Relaxed structures from a DFT study of an ordered monolayer of the amine C12H27N (R-NH2 → RNH2*, R = dodecyl) on bare monoclinic HfO2(001)

They can include metastable forms, forms that only their symmetry keeps from distorting, and reference structures, such as a clean host or a free molecule. Many lattices were held, and may come from another functional. Learned potentials proposed many of the starting structures, and made any amorphous part.

A slab (12 C, 27 H, 8 Hf, 1 N and 16 O atoms), relaxed in rev-vdW-DF2 with the first 6 atoms held:
64
Lattice="5.0895 0 0 0 5.1842 0 0 0 48" pbc="T T F"
O 4.043 3.686 1
O 1.29 1.035 1.263
Hf 2.806 4.949 1.895
Hf 0.106 2.399 2.099
O 1.55 3.67 2.667
O 3.633 1.3 2.998
O 3.934 3.968 3.581
O 0.86 1.618 4.006
Hf 2.472 2.817 4.469
Hf 4.743 0.231 4.828
O 1.26 4.216 5.256
O 3.173 1.31 5.751
O 3.602 3.844 6.183
O 0.422 0.959 6.692
Hf 2.063 4.959 7.1
Hf 4.299 2.364 7.49
O 0.869 3.525 7.852
O 2.785 1.246 8.394
O 3.21 3.922 8.879
O 0.06 1.589 9.345
Hf 1.603 2.804 9.736
Hf 3.925 0.232 10.12
O 0.559 4.276 10.575
O 2.755 1.695 10.991
H 3.122 3.335 11.9
N 3.304 4.343 12.112
H 2.409 4.779 12.368
H 0.202 1.031 12.696
H 0.031 3.748 12.928
C 4.272 4.38 13.234
C 4.778 0.592 13.575
H 3.926 1.26 13.809
H 3.82 3.923 14.136
H 1.729 2.369 14.361
H 1.502 5.041 14.5
C 0.658 0.528 14.756
C 1.213 1.877 15.21
H 0.376 2.546 15.49
H 0.152 0.044 15.615
H 3.032 1.107 16.097
H 3.184 3.637 16.123
C 2.173 1.741 16.393
C 2.69 3.071 16.937
H 1.665 1.189 17.21
H 1.836 3.697 17.259
H 4.514 2.264 17.778
H 4.726 4.771 17.816
C 3.669 2.905 18.099
C 4.214 4.228 18.636
H 3.171 2.352 18.92
H 3.371 4.877 18.943
H 1.175 0.721 19.504
H 0.926 3.396 19.504
C 0.091 4.058 19.808
C 0.653 0.195 20.329
H 4.907 0.858 20.626
H 4.665 3.529 20.635
H 2.711 1.896 21.223
H 2.447 4.556 21.212
C 1.612 0.032 21.508
C 2.161 1.364 22.017
H 1.089 4.692 22.33
H 1.347 2.027 22.351
H 2.85 1.224 22.865

A slab (12 C, 27 H, 8 Hf, 1 N and 16 O atoms), relaxed in rev-vdW-DF2 with the first 6 atoms held:
64
Lattice="5.0895 0 0 0 5.1842 0 0 0 48" pbc="T T F"
O 4.043 3.686 1
O 1.29 1.035 1.263
Hf 2.806 4.949 1.895
Hf 0.106 2.399 2.099
O 1.55 3.67 2.667
O 3.633 1.3 2.998
O 3.933 3.968 3.581
O 0.861 1.617 4.005
Hf 2.472 2.817 4.469
Hf 4.742 0.232 4.829
O 1.257 4.212 5.26
O 3.174 1.31 5.751
O 3.601 3.845 6.184
O 0.424 0.963 6.689
Hf 2.063 4.959 7.1
Hf 4.301 2.365 7.491
O 0.863 3.535 7.862
O 2.789 1.245 8.394
O 3.204 3.921 8.876
O 0.065 1.589 9.345
Hf 1.599 2.808 9.745
Hf 3.918 0.234 10.113
O 0.544 4.273 10.591
O 2.762 1.697 10.989
H 3.171 3.331 11.939
N 3.237 4.362 12.082
H 2.285 4.716 12.237
H 4.909 0.194 12.937
H 0.252 2.911 12.865
C 4.136 4.645 13.237
C 4.808 3.366 13.721
H 4.025 2.644 14.026
H 3.555 5.109 14.053
H 1.854 1.8 14.516
H 1.486 4.293 14.569
C 0.691 3.586 14.877
C 1.324 2.282 15.363
H 0.521 1.578 15.658
H 0.166 4.075 15.722
H 3.374 0.621 16.239
H 3.113 3.141 16.235
C 2.286 2.469 16.536
C 2.862 1.156 17.064
H 2.033 0.493 17.381
H 1.761 2.993 17.359
H 4.675 1.992 17.906
H 4.911 4.665 17.945
C 3.839 1.34 18.225
C 4.395 0.022 18.764
H 3.332 1.886 19.046
H 3.556 4.552 19.071
H 1.111 0.852 19.627
H 1.336 3.52 19.655
C 0.271 0.199 19.936
C 0.822 4.063 20.474
H 4.846 0.74 20.755
H 5.07 3.413 20.783
H 2.631 4.877 21.338
H 2.855 2.348 21.385
C 1.787 4.233 21.648
C 2.321 2.902 22.175
H 1.499 2.257 22.527
H 1.275 4.777 22.463
H 3.019 3.045 23.015

A slab (12 C, 27 H, 8 Hf, 1 N and 16 O atoms), relaxed in rev-vdW-DF2 with the first 6 atoms held:
64
Lattice="5.0895 0 0 0 5.1842 0 0 0 48" pbc="T T F"
O 4.043 3.686 1
O 1.29 1.035 1.263
Hf 2.806 4.949 1.895
Hf 0.106 2.399 2.099
O 1.55 3.67 2.667
O 3.633 1.3 2.998
O 3.932 3.967 3.584
O 0.864 1.612 4
Hf 2.47 2.815 4.47
Hf 4.744 0.232 4.827
O 1.251 4.204 5.268
O 3.179 1.309 5.746
O 3.598 3.845 6.191
O 0.436 0.978 6.678
Hf 2.061 4.96 7.105
Hf 4.306 2.364 7.49
O 0.85 3.553 7.883
O 2.795 1.25 8.385
O 3.199 3.926 8.892
O 0.087 1.555 9.333
Hf 1.605 2.793 9.748
Hf 3.931 0.228 10.128
O 0.531 4.229 10.644
O 2.784 1.705 10.962
H 2.123 4.334 11.926
N 3.14 4.444 12.119
H 3.529 3.496 12.225
H 5.087 1.092 12.78
H 2.597 0.944 13.188
C 3.253 0.076 13.349
C 4.657 0.579 13.664
H 0.244 4.917 13.891
H 2.863 4.694 14.217
H 1.33 2.646 14.469
H 3.91 2.387 14.568
C 4.586 1.554 14.843
C 0.829 2.133 15.315
H 1.506 1.314 15.623
H 4.096 1.048 15.7
H 5.081 3.947 16.15
H 2.513 4.176 16.227
C 0.644 3.113 16.477
C 1.945 3.682 17.039
H 0.09 2.606 17.292
H 2.59 2.855 17.394
H 1.063 0.315 17.821
H 3.563 0.602 17.91
C 1.722 4.682 18.175
C 3.016 0.094 18.729
H 1.166 4.186 18.996
H 3.682 4.461 19.069
H 2.122 1.895 19.534
H 4.627 2.196 19.606
C 2.791 1.081 19.875
C 4.084 1.682 20.425
H 2.248 0.572 20.696
H 4.752 0.866 20.762
H 3.207 3.484 21.239
H 0.638 3.77 21.349
C 3.862 2.661 21.578
C 0.076 3.233 22.132
H 3.309 2.149 22.387
H 0.729 2.431 22.512
H 4.984 3.94 22.958

A slab (24 C, 54 H, 24 Hf, 2 N and 48 O atoms), relaxed in rev-vdW-DF2 with the first 18 atoms held:
152
Lattice="-10.179 5.1842 0 -5.0895 -5.1842 0 0 0 48" pbc="T T F"
O -11.226 -1.498 1
O -6.136 -1.498 1
O -11.226 3.686 1
O -13.978 1.035 1.263
O -8.889 1.035 1.263
O -3.799 1.035 1.263
Hf -12.462 -0.235 1.895
Hf -7.373 -0.235 1.895
Hf -2.283 -0.235 1.895
Hf -4.983 -2.785 2.099
Hf -10.072 2.399 2.099
Hf -4.983 2.399 2.099
O -8.629 -1.515 2.667
O -3.539 -1.515 2.667
O -8.629 3.67 2.667
O -6.546 -3.885 2.998
O -11.635 1.299 2.998
O -6.546 1.299 2.998
O -11.329 -1.204 3.547
O -6.242 -1.231 3.582
O -11.336 3.968 3.594
O -4.228 -3.597 4.019
O -9.32 1.615 3.997
O -4.213 1.599 3.995
Hf -7.697 2.81 4.436
Hf -7.693 -2.389 4.47
Hf -2.596 -2.413 4.476
Hf -10.538 0.237 4.827
Hf -5.404 0.208 4.808
Hf -5.429 -4.979 4.862
O -8.918 -0.971 5.244
O -3.839 -1.044 5.281
O -8.941 4.159 5.31
O -6.98 1.283 5.684
O -7.011 -3.917 5.758
O -12.132 1.249 5.754
O -11.645 -1.359 6.066
O -6.586 -1.389 6.202
O -1.479 -1.401 6.2
O -4.638 0.936 6.657
O -9.749 1.013 6.697
O -4.687 -4.242 6.773
Hf -8.084 -0.168 7.029
Hf -13.165 -0.254 7.091
Hf -3.033 -0.302 7.084
Hf -5.811 2.416 7.392
Hf -5.925 -2.856 7.544
Hf -10.895 2.412 7.652
O -4.337 -1.629 7.934
O -9.306 -1.529 7.851
O -9.296 3.587 8.006
O -7.319 1.299 8.265
O -7.538 -3.901 8.351
O -12.56 1.261 8.463
O -11.939 -1.284 8.621
O -1.903 -1.266 8.833
O -6.995 -1.209 8.968
O -5.009 1.715 9.298
O -10.142 1.685 9.508
O -5.261 -3.553 9.6
Hf -3.471 -2.482 9.728
Hf -8.293 2.567 9.687
Hf -8.812 -2.029 9.807
Hf -5.947 0.141 10.079
Hf -1.875 0.469 10.144
Hf -11.666 0.169 10.183
O -3.856 -0.602 10.5
O -10.026 -0.845 10.748
O -13.198 -1.018 10.848
O -7.302 1.25 10.89
O -7.776 -3.198 11.073
O -12.552 1.786 11.08
H -9.856 4.398 11.229
H -11.192 3.497 11.669
N -10.812 4.466 11.672
H -6.533 -1.969 11.917
N -6.059 -1.062 12.104
H -5.064 -1.262 12.27
H -8.517 -0.12 12.325
H -5.046 -4.468 13.072
C -0.324 -0.325 13.087
H -2.966 0.852 13.136
H -8.499 -1.575 13.334
C -8.175 -0.519 13.289
C -6.66 -0.441 13.325
H -10.589 0.854 13.254
H -6.342 0.614 13.355
H -9.654 4.236 13.423
H -2.039 -1.415 13.817
H -10.784 -0.659 14.146
C -1.497 -0.479 14.053
C -2.475 0.697 14.113
H -6.261 -0.945 14.226
C -10.364 0.362 14.221
H -12.842 1.665 14.249
H -6.994 -3.559 14.317
C -8.846 0.283 14.4
H -8.432 1.311 14.409
H -4.948 1.932 14.358
H -4.126 -0.401 14.978
H -1.072 -0.627 15.063
H -12.993 0.179 15.191
C -3.539 0.514 15.196
C -12.574 1.203 15.22
C -11.053 1.125 15.349
C -4.49 1.703 15.34
H -4.847 -2.592 15.373
H -8.613 -0.153 15.392
H -10.638 2.151 15.4
H -7.033 2.818 15.492
H -8.999 -2.581 15.617
H -6.144 0.546 16.123
H -3.046 0.325 16.17
H -4.992 -4.097 16.292
C -4.545 -3.085 16.32
H -10.8 0.652 16.319
H -2.585 -2.183 16.404
C -5.591 1.472 16.376
C -13.202 1.985 16.372
C -6.584 2.628 16.488
H -6.975 -1.706 16.584
H -9.152 3.665 16.557
H -11.133 -1.629 16.758
H -8.217 1.431 17.249
H -12.913 1.506 17.329
H -5.129 1.285 17.365
H -7.079 -3.21 17.51
C -5.111 -2.307 17.508
C -6.635 -2.196 17.518
H -4.67 -1.292 17.523
C -7.7 2.376 17.503
H -1.131 -0.661 17.573
C -8.727 3.506 17.568
H -9.061 -0.811 17.817
H -13.305 -0.733 17.835
H -10.376 2.305 18.293
H -4.779 -2.792 18.446
H -7.258 2.223 18.506
C -9.867 3.253 18.556
C -10.894 4.386 18.59
C -7.17 -1.416 18.72
C -8.693 -1.302 18.734
H -6.721 -0.406 18.723
H -5.291 -5.036 18.839
H -9.166 -2.297 18.788
H -2.395 -1.97 19.34
H -6.825 -1.906 19.65
C -1.855 -1.039 19.578
H -9.051 -0.712 19.593
H -2.588 -0.216 19.561
H -9.45 3.106 19.57
H -1.474 -1.128 20.608

A slab (24 C, 54 H, 24 Hf, 2 N and 48 O atoms), relaxed in rev-vdW-DF2 with the first 18 atoms held:
152
Lattice="-10.179 5.1842 0 -5.0895 -5.1842 0 0 0 48" pbc="T T F"
O -11.226 -1.498 1
O -6.136 -1.498 1
O -11.226 3.686 1
O -13.978 1.035 1.263
O -8.889 1.035 1.263
O -3.799 1.035 1.263
Hf -12.462 -0.235 1.895
Hf -7.373 -0.235 1.895
Hf -2.283 -0.235 1.895
Hf -4.983 -2.785 2.099
Hf -10.072 2.399 2.099
Hf -4.983 2.399 2.099
O -8.629 -1.515 2.667
O -3.539 -1.515 2.667
O -8.629 3.67 2.667
O -6.546 -3.885 2.998
O -11.635 1.299 2.998
O -6.546 1.299 2.998
O -11.33 -1.204 3.549
O -6.243 -1.229 3.583
O -11.334 3.968 3.59
O -4.227 -3.597 4.018
O -9.319 1.613 3.997
O -4.215 1.6 3.997
Hf -7.697 2.809 4.437
Hf -7.694 -2.388 4.47
Hf -2.594 -2.413 4.474
Hf -10.536 0.236 4.828
Hf -5.406 0.209 4.81
Hf -5.429 -4.98 4.861
O -8.921 -0.976 5.251
O -3.839 -1.041 5.276
O -8.94 4.158 5.31
O -6.983 1.283 5.687
O -7.011 -3.918 5.756
O -12.13 1.248 5.753
O -11.644 -1.359 6.07
O -6.588 -1.389 6.2
O -1.476 -1.401 6.192
O -4.641 0.937 6.662
O -9.744 1.016 6.697
O -4.689 -4.247 6.772
Hf -8.082 -0.167 7.032
Hf -13.166 -0.255 7.091
Hf -3.032 -0.304 7.077
Hf -5.804 2.423 7.399
Hf -5.931 -2.86 7.542
Hf -10.895 2.414 7.649
O -4.34 -1.633 7.92
O -9.311 -1.515 7.866
O -9.293 3.585 8.009
O -7.548 -3.901 8.344
O -7.306 1.295 8.277
O -12.559 1.261 8.457
O -11.937 -1.281 8.627
O -1.907 -1.267 8.816
O -7 -1.211 8.964
O -5.015 1.738 9.317
O -10.143 1.686 9.507
O -5.271 -3.549 9.591
Hf -3.479 -2.485 9.708
Hf -8.293 2.567 9.693
Hf -8.818 -2.009 9.828
Hf -5.962 0.151 10.067
Hf -1.903 0.468 10.137
Hf -11.662 0.173 10.185
O -3.854 -0.597 10.479
O -10.019 -0.825 10.786
O -13.188 -1.022 10.855
O -7.324 1.231 10.898
O -7.789 -3.197 11.083
O -12.561 1.789 11.064
H -9.869 4.392 11.174
H -11.192 3.472 11.611
N -10.824 4.444 11.617
H -6.577 -1.971 11.893
N -6.048 -1.089 12.058
H -5.056 -1.339 12.158
H -8.494 -0.014 12.613
H -5.113 -4.47 13.019
C -0.34 -0.344 13.029
H -10.603 0.619 13.065
C -6.519 -0.458 13.327
H -6.177 0.591 13.333
H -2.986 0.859 13.273
H -9.637 4.258 13.348
H -8.37 -1.561 13.474
C -8.029 -0.507 13.479
H -12.828 1.432 13.576
H -2.07 -1.455 13.7
C -1.496 -0.56 14.007
C -10.794 0.959 14.099
H -10.454 2.014 14.146
H -6.041 -0.973 14.183
C -2.44 0.627 14.206
H -12.63 -0.164 14.299
H -6.929 -3.655 14.441
C -12.298 0.89 14.38
H -4.866 1.855 14.687
C -8.452 0.166 14.784
H -8.114 1.221 14.772
H -4.426 -2.95 15.044
H -10.302 -0.925 15.016
H -1.054 -0.812 14.988
H -4.045 -0.514 15.103
C -9.954 0.122 15.062
C -3.433 0.378 15.343
H -7.918 -0.318 15.625
C -4.351 1.566 15.624
C -12.712 1.456 15.742
H -4.54 -4.544 15.805
C -4.045 -3.557 15.891
H -8.827 -2.744 15.912
H -12.224 2.439 15.892
H -6.805 2.696 15.876
H -10.133 0.463 16.099
H -2.877 0.118 16.265
H -5.946 0.365 16.443
H -6.331 -2.079 16.503
H -12.343 0.808 16.559
C -5.398 1.29 16.704
H -9.032 3.268 16.704
C -6.402 2.432 16.874
C -4.456 -2.898 17.207
H -10.97 -1.845 17.234
H -6.479 -3.669 17.261
C -5.964 -2.693 17.35
H -3.945 -1.922 17.302
H -8.011 1.138 17.527
H -1.153 -1.159 17.559
H -4.895 1.082 17.668
C -8.667 3.184 17.749
C -7.574 2.115 17.804
H -8.29 -1.255 17.984
H -8.228 4.17 17.996
H -4.091 -3.515 18.052
H -10.3 1.932 18.433
C -10.931 3.999 18.59
C -6.364 -2.027 18.667
H -5.865 -1.044 18.742
C -9.853 2.917 18.675
H -8.388 -2.829 18.805
C -7.876 -1.853 18.814
H -0.283 -0.198 18.759
H -7.21 2.005 18.844
H -2.376 -2.364 19.448
H -5.978 -2.631 19.509
H -2.671 -0.61 19.472
C -1.893 -1.383 19.586
H -9.492 2.841 19.719
H -8.138 -1.344 19.754
H -1.523 -1.336 20.622

A slab (24 C, 54 H, 24 Hf, 2 N and 48 O atoms), relaxed in rev-vdW-DF2 with the first 18 atoms held:
152
Lattice="-10.179 5.1842 0 -5.0895 -5.1842 0 0 0 48" pbc="T T F"
O -11.226 -1.498 1
O -6.136 -1.498 1
O -11.226 3.686 1
O -13.978 1.035 1.263
O -8.889 1.035 1.263
O -3.799 1.035 1.263
Hf -12.462 -0.235 1.895
Hf -7.373 -0.235 1.895
Hf -2.283 -0.235 1.895
Hf -4.983 -2.785 2.099
Hf -10.072 2.399 2.099
Hf -4.983 2.399 2.099
O -8.629 -1.515 2.667
O -3.539 -1.515 2.667
O -8.629 3.67 2.667
O -6.546 -3.885 2.998
O -11.635 1.299 2.998
O -6.546 1.299 2.998
O -6.24 -1.204 3.549
O -11.334 -1.217 3.591
O -11.334 3.955 3.584
O -4.214 -3.584 3.997
O -9.316 1.587 4.015
O -4.231 1.615 3.999
Hf -7.697 -2.374 4.439
Hf -2.606 -2.386 4.472
Hf -7.684 2.77 4.472
Hf -5.407 -4.974 4.809
Hf -5.448 0.236 4.828
Hf -10.516 0.204 4.861
O -8.937 -1.024 5.312
O -3.831 -0.972 5.254
O -8.929 4.141 5.278
O -6.981 -3.9 5.685
O -7.043 1.249 5.746
O -12.098 1.269 5.755
O -6.551 -1.358 6.069
O -11.653 -1.398 6.195
O -1.5 -1.385 6.205
O -4.639 -4.249 6.661
O -4.661 1.018 6.706
O -9.774 0.943 6.768
Hf -2.994 -0.161 7.037
Hf -13.218 -0.312 7.08
Hf -8.065 -0.245 7.091
Hf -5.798 -2.76 7.4
Hf -11.022 2.323 7.533
Hf -5.798 2.43 7.655
O -4.207 -1.522 7.872
O -9.434 3.541 7.922
O -9.288 -1.577 8.016
O -7.312 -3.878 8.269
O -12.64 1.283 8.343
O -7.454 1.267 8.457
O -6.825 -1.272 8.622
O -12.112 -1.265 8.813
O -1.899 -1.211 8.987
O -5.014 -3.452 9.317
O -5.043 1.724 9.525
O -10.363 1.615 9.588
Hf -8.263 -2.597 9.696
Hf -8.582 2.697 9.726
Hf -3.713 -2.026 9.834
Hf -0.846 0.139 10.091
Hf -12.063 0.476 10.124
Hf -6.533 0.186 10.178
O -9 4.562 10.496
O -4.878 -0.808 10.797
O -7.297 -3.912 10.901
O -8.04 -1.003 10.853
H -10.952 -1.806 11.039
O -7.461 1.781 11.059
O -12.885 1.955 11.102
H -9.783 -0.669 11.311
N -10.806 -0.863 11.455
H -11.59 3.226 12.035
N -1.243 -0.943 12.14
H -2.165 -0.541 12.354
H -9.755 -2.736 12.827
C -11.07 -1.042 12.912
H -14.825 0.073 12.95
H -12.067 -1.497 12.994
H -9.209 2.811 12.998
H -7.348 -2.638 13.164
H -8.46 -0.438 13.153
C -10.496 4.529 13.283
H -11.1 -0.048 13.396
C -9.999 -1.927 13.545
H -4.812 -2.844 13.849
C -9.795 3.282 13.812
C -8.724 -1.175 13.932
H -5.965 -0.664 13.915
C -7.55 -2.129 14.126
H -0.893 -0.175 14.092
H -10.55 2.539 14.136
H -10.407 -2.435 14.43
C -6.278 -1.453 14.628
H -7.469 2.031 14.569
H -13.31 -0.705 14.672
H -7.84 -2.921 14.848
C -5.142 -2.454 14.831
H -8.911 -0.604 14.864
H -3.447 -1.103 15.023
C -8.864 3.633 14.977
H -12.638 1.793 15.062
H -5.541 -3.324 15.392
C -7.971 2.482 15.447
C -3.946 -1.905 15.604
H -6.489 -0.941 15.588
H -9.462 4.013 15.828
H -5.565 1.333 15.918
H -8.588 1.675 15.882
C -2.938 -2.992 15.979
H -11.466 -1.374 16.028
H -13.666 1.34 16.426
H -4.313 -1.423 16.532
H -10.567 1.148 16.52
C -6.914 2.941 16.456
H -11.478 3.5 16.524
H -3.291 0.928 16.824
C -5.889 1.867 16.831
H -9.34 -1.917 16.897
C -12.052 2.662 16.965
C -11.096 1.554 17.405
H -7.404 3.324 17.371
C -9.745 -2.735 17.525
H -6.359 1.1 17.474
H -5.984 -4.641 17.671
H -7 -2.342 17.687
H -11.68 0.71 17.816
C -3.546 1.43 17.778
H -2.372 -2.101 17.859
H -8.602 0.456 18.046
H -9.491 2.857 18.032
C -7.371 -3.132 18.371
C -10.076 2.016 18.445
H -10.042 -2.262 18.481
H -3.917 0.632 18.451
C -6.256 -4.146 18.625
H -4.601 -2.759 18.572
H -13.81 0.07 18.632
C -9.135 0.903 18.902
C -5.002 -3.535 19.251
H -7.623 -2.621 19.319
H -1.547 0.232 19.284
H -10.616 2.429 19.319
H -9.693 0.092 19.398
C -14.1 0.611 19.549
H -8.378 1.273 19.612
H -13.192 1.072 19.968
H -5.28 -3.01 20.184
H -14.462 -0.14 20.271

A slab (24 C, 54 H, 24 Hf, 2 N and 48 O atoms), relaxed in rev-vdW-DF2 with the first 18 atoms held:
152
Lattice="-10.179 5.1842 0 -5.0895 -5.1842 0 0 0 48" pbc="T T F"
O -11.226 -1.498 1
O -6.136 -1.498 1
O -11.226 3.686 1
O -13.978 1.035 1.263
O -8.889 1.035 1.263
O -3.799 1.035 1.263
Hf -12.462 -0.235 1.895
Hf -7.373 -0.235 1.895
Hf -2.283 -0.235 1.895
Hf -4.983 -2.785 2.099
Hf -10.072 2.399 2.099
Hf -4.983 2.399 2.099
O -8.629 -1.515 2.667
O -3.539 -1.515 2.667
O -8.629 3.67 2.667
O -6.546 -3.885 2.998
O -11.635 1.299 2.998
O -6.546 1.299 2.998
O -11.337 -1.214 3.582
O -6.242 -1.223 3.577
O -11.339 3.967 3.59
O -4.221 -3.58 3.998
O -9.317 1.617 4.002
O -4.222 1.609 4
Hf -7.704 -2.372 4.466
Hf -2.618 -2.375 4.474
Hf -7.709 2.817 4.466
Hf -5.433 -4.954 4.83
Hf -10.527 0.235 4.827
Hf -5.43 0.224 4.823
O -8.918 -0.967 5.249
O -3.84 -0.999 5.28
O -8.932 4.193 5.278
O -6.997 -3.879 5.745
O -6.994 1.313 5.742
O -12.09 1.311 5.752
O -11.668 -1.33 6.18
O -6.574 -1.343 6.177
O -1.489 -1.34 6.212
O -4.642 -4.204 6.679
O -9.747 0.97 6.692
O -4.655 0.963 6.667
Hf -13.21 -0.233 7.112
Hf -8.116 -0.235 7.09
Hf -3.031 -0.232 7.114
Hf -5.868 -2.822 7.489
Hf -10.962 2.36 7.511
Hf -5.869 2.369 7.459
O -9.299 -1.675 7.828
O -4.256 -1.612 7.928
O -9.319 3.541 7.907
O -7.367 -3.947 8.377
O -12.463 1.225 8.398
O -7.372 1.241 8.38
O -12.056 -1.297 8.884
O -6.975 -1.271 8.86
O -1.923 -1.271 8.926
O -5 -3.629 9.333
O -4.985 1.55 9.286
O -10.108 1.59 9.36
Hf -8.543 -2.392 9.732
Hf -3.533 -2.369 9.811
Hf -8.559 2.778 9.777
Hf -6.224 0.258 10.044
Hf -11.354 0.22 10.105
Hf -1.154 0.213 10.135
O -9.636 -0.933 10.505
O -9.614 4.228 10.624
O -4.696 -0.969 10.709
O -7.416 -3.526 10.957
O -7.401 1.558 11.011
O -12.538 1.671 10.985
H -1.891 -1.87 12.032
N -11.963 -0.807 12.1
N -1.89 -0.834 12.105
H -6.873 3.343 12.1
H -2.865 -0.531 12.237
H -12.916 -0.482 12.302
H -9.737 -1.963 12.599
H -10.407 0.562 12.606
H -5.448 -4.769 12.909
H -9.861 3.154 12.925
C -10.961 -0.278 13.075
C -1.03 -0.398 13.247
H -7.378 -2.353 13.271
H -8.277 -0.024 13.286
C -9.961 -1.353 13.489
C -10.371 3.63 13.782
H -11.481 0.153 13.948
C -8.65 -0.77 14.015
H -1.661 0.035 14.043
H -4.887 -2.768 14.081
H -5.882 -0.498 14.13
H -10.417 -2.022 14.239
C -7.581 -1.841 14.232
H -11.039 2.867 14.226
H -13.81 -0.292 14.378
H -7.935 2.483 14.363
C -6.283 -1.279 14.808
C -9.33 4.074 14.809
H -7.973 -2.618 14.92
C -5.217 -2.346 15.05
H -8.828 -0.22 14.961
H -3.471 -1.069 15.243
C -8.409 2.937 15.256
H -12.758 1.787 15.355
H -5.674 -3.185 15.613
H -5.998 1.755 15.701
H -9.015 2.132 15.713
H -9.831 4.519 15.691
C -4.009 -1.836 15.835
H -11.842 -0.966 15.779
H -6.502 -0.768 15.767
C -7.32 3.384 16.232
C -3.043 -2.944 16.254
C -6.34 2.274 16.618
H -4.37 -1.315 16.743
H -3.777 1.245 16.711
H -13.797 1.427 16.735
H -11.54 3.518 16.731
H -9.753 -1.565 16.789
H -10.718 1.125 16.816
H -7.782 3.807 17.145
H -6.859 1.505 17.221
C -12.134 2.718 17.213
C -10.212 -2.384 17.377
H -6.52 -4.405 17.649
H -7.474 -2.071 17.662
C -11.2 1.607 17.69
C -4.056 1.742 17.66
H -2.435 -1.994 18.093
H -11.794 0.812 18.18
H -9.535 2.898 18.162
C -7.889 -2.865 18.315
H -10.539 -1.922 18.329
H -8.7 0.489 18.281
H -4.481 0.947 18.306
C -6.805 -3.905 18.596
H -5.121 -2.551 18.582
H -14.365 0.264 18.679
C -10.122 2.102 18.654
C -9.187 0.993 19.133
H -2.129 0.483 19.245
C -5.554 -3.317 19.252
H -8.167 -2.363 19.262
H -10.608 2.581 19.524
C -4.498 -4.371 19.584
H -9.741 0.222 19.694
H -8.395 1.384 19.79
H -13.776 1.264 20.029
H -5.845 -2.784 20.175
H -15.07 0.07 20.298
